Relaxed crystal structures

Li2Ni2GaAlO6 (C2), relaxed in r2SCAN+U:
{"group": "C2", "cell": {"a": 5.019, "b": 8.676, "c": 5.049, "beta": 109.29}, "sites": [["Li", "2a", 0, 0.1698, 0], ["Li", "2a", 0, 0.836, 0], ["Ni", "2a", 0, 0.4988, 0], ["Ga", "2b", 0, 0.0027, 0.5], ["Ni", "2b", 0, 0.3354, 0.5], ["Al", "2b", 0, 0.6698, 0.5], ["O", "4c", 0.2273, 0.8343, 0.7287], ["O", "4c", 0.2384, 0.5141, 0.7309], ["O", "4c", 0.2406, 0.6611, 0.2754]]}

Mg2Ni3O5 (Immm), relaxed in r2SCAN+U:
{"group": "Immm", "cell": {"a": 2.972, "b": 14.755, "c": 4.193}, "sites": [["Ni", "2a", 0, 0, 0], ["Ni", "4g", 0, 0.3997, 0], ["Mg", "4g", 0, 0.1986, 0], ["O", "2c", 0.5, 0.5, 0], ["O", "4h", 0, 0.201, 0.5], ["O", "4h", 0, 0.4, 0.5]]}
